Relaxed crystal structures

LiSnN (P63mc), relaxed in optB86b-vdW:
{"group": "P6_3mc", "cell": {"a": 3.255, "c": 9.891}, "sites": [["Li", "2b", "1/3", "2/3", 0], ["Sn", "2a", 0, 0, 0.2324], ["N", "2b", "1/3", "2/3", 0.6137]]}

Li2HfN2 (P-3m1), relaxed in optB86b-vdW:
{"group": "P-3m1", "cell": {"a": 3.243, "c": 5.434}, "sites": [["Hf", "1a", 0, 0, 0], ["N", "2d", "1/3", "2/3", 0.2222], ["Li", "2d", "1/3", "2/3", 0.6174]]}

LiTaN2 (R-3m), relaxed in optB86b-vdW:
{"group": "R-3m", "cell": {"a": 3.084, "c": 15.125}, "sites": [["Li", "3a", 0, 0, 0], ["Ta", "3b", 0, 0, 0.5], ["N", "6c", 0, 0, 0.2401]]}

LiTaN2 (I41/amd), relaxed in optB86b-vdW:
{"group": "I4_1/amd", "origin": 1, "cell": {"a": 4.172, "c": 9.213}, "sites": [["Ta", "4a", 0, 0, 0], ["Li", "4b", 0, 0, 0.5], ["N", "8e", 0, 0, 0.2281]]}

CaSn2N2 (P-3m1), relaxed in optB86b-vdW:
{"group": "P-3m1", "cell": {"a": 3.366, "c": 9.006}, "sites": [["Ca", "1a", 0, 0, 0], ["N", "2d", "1/3", "2/3", 0.1679], ["Sn", "2d", "2/3", "1/3", 0.307]]}

Li2TiN2 (P-3m1), relaxed in optB86b-vdW:
{"group": "P-3m1", "cell": {"a": 3.065, "c": 5.38}, "sites": [["Ti", "1a", 0, 0, 0], ["N", "2d", "1/3", "2/3", 0.2123], ["Li", "2d", "1/3", "2/3", 0.63]]}

LiHf2N3 (C2/m), relaxed in optB86b-vdW:
{"group": "C2/m", "cell": {"a": 5.528, "b": 9.547, "c": 5.469, "beta": 109.65}, "sites": [["Li", "4g", 0, 0.1616, 0], ["Hf", "2b", 0, 0.5, 0], ["Hf", "2c", 0, 0, 0.5], ["Hf", "4h", 0, 0.6697, 0.5], ["N", "4i", 0.2693, 0, 0.2609], ["N", "8j", 0.2486, 0.3406, 0.267]]}

HfSnN2 (R3m), relaxed in optB86b-vdW:
{"group": "R3m", "cell": {"a": 3.283, "c": 19.159}, "sites": [["Sn", "3a", 0, 0, 0.0175], ["Hf", "3a", 0, 0, 0.502], ["N", "3a", 0, 0, 0.2139], ["N", "3a", 0, 0, 0.7581]]}

LiPaN2 (I41/amd), relaxed in optB86b-vdW:
{"group": "I4_1/amd", "origin": 1, "cell": {"a": 4.424, "c": 11.369}, "sites": [["Pa", "4a", 0, 0, 0], ["Li", "4b", 0, 0, 0.5], ["N", "8e", 0, 0, 0.2074]]}

PaSnN3 (R3c), relaxed in optB86b-vdW:
{"group": "R3c", "cell": {"a": 5.719, "c": 14.972}, "sites": [["Pa", "6a", 0, 0, 0.36], ["Sn", "6a", 0, 0, 0.1446], ["N", "18b", 0.287, -0.0168, 0.2543]]}

LiPaN2 (R-3m), relaxed in rev-vdW-DF2:
{"group": "R-3m", "cell": {"a": 3.688, "c": 25.551}, "sites": [["Pa", "6c", 0, 0, 0.394], ["Li", "6c", 0, 0, 0.1885], ["N", "6c", 0, 0, 0.3007], ["N", "6c", 0, 0, 0.1092]]}

LiPaN2 (R-3m), relaxed in rev-vdW-DF2:
{"group": "R-3m", "cell": {"a": 3.745, "c": 35.922}, "sites": [["Pa", "3a", 0, 0, 0], ["Pa", "6c", 0, 0, 0.4189], ["Li", "6c", 0, 0, 0.1439], ["Li", "3b", 0, 0, 0.5], ["N", "6c", 0, 0, 0.3574], ["N", "6c", 0, 0, 0.071], ["N", "6c", 0, 0, 0.2046]]}

LiTh2N3 (P-3m1), relaxed in r2SCAN:
{"group": "P-3m1", "cell": {"a": 3.723, "c": 7.985}, "sites": [["Th", "2d", "1/3", "2/3", 0.1983], ["N", "2d", "1/3", "2/3", 0.6814], ["N", "1a", 0, 0, 0], ["Li", "1b", 0, 0, 0.5]]}

LiPaN2 (R-3m), relaxed in optB86b-vdW:
{"group": "R-3m", "cell": {"a": 3.687, "c": 25.54}, "sites": [["Pa", "6c", 0, 0, 0.394], ["Li", "6c", 0, 0, 0.1886], ["N", "6c", 0, 0, 0.3007], ["N", "6c", 0, 0, 0.1092]]}
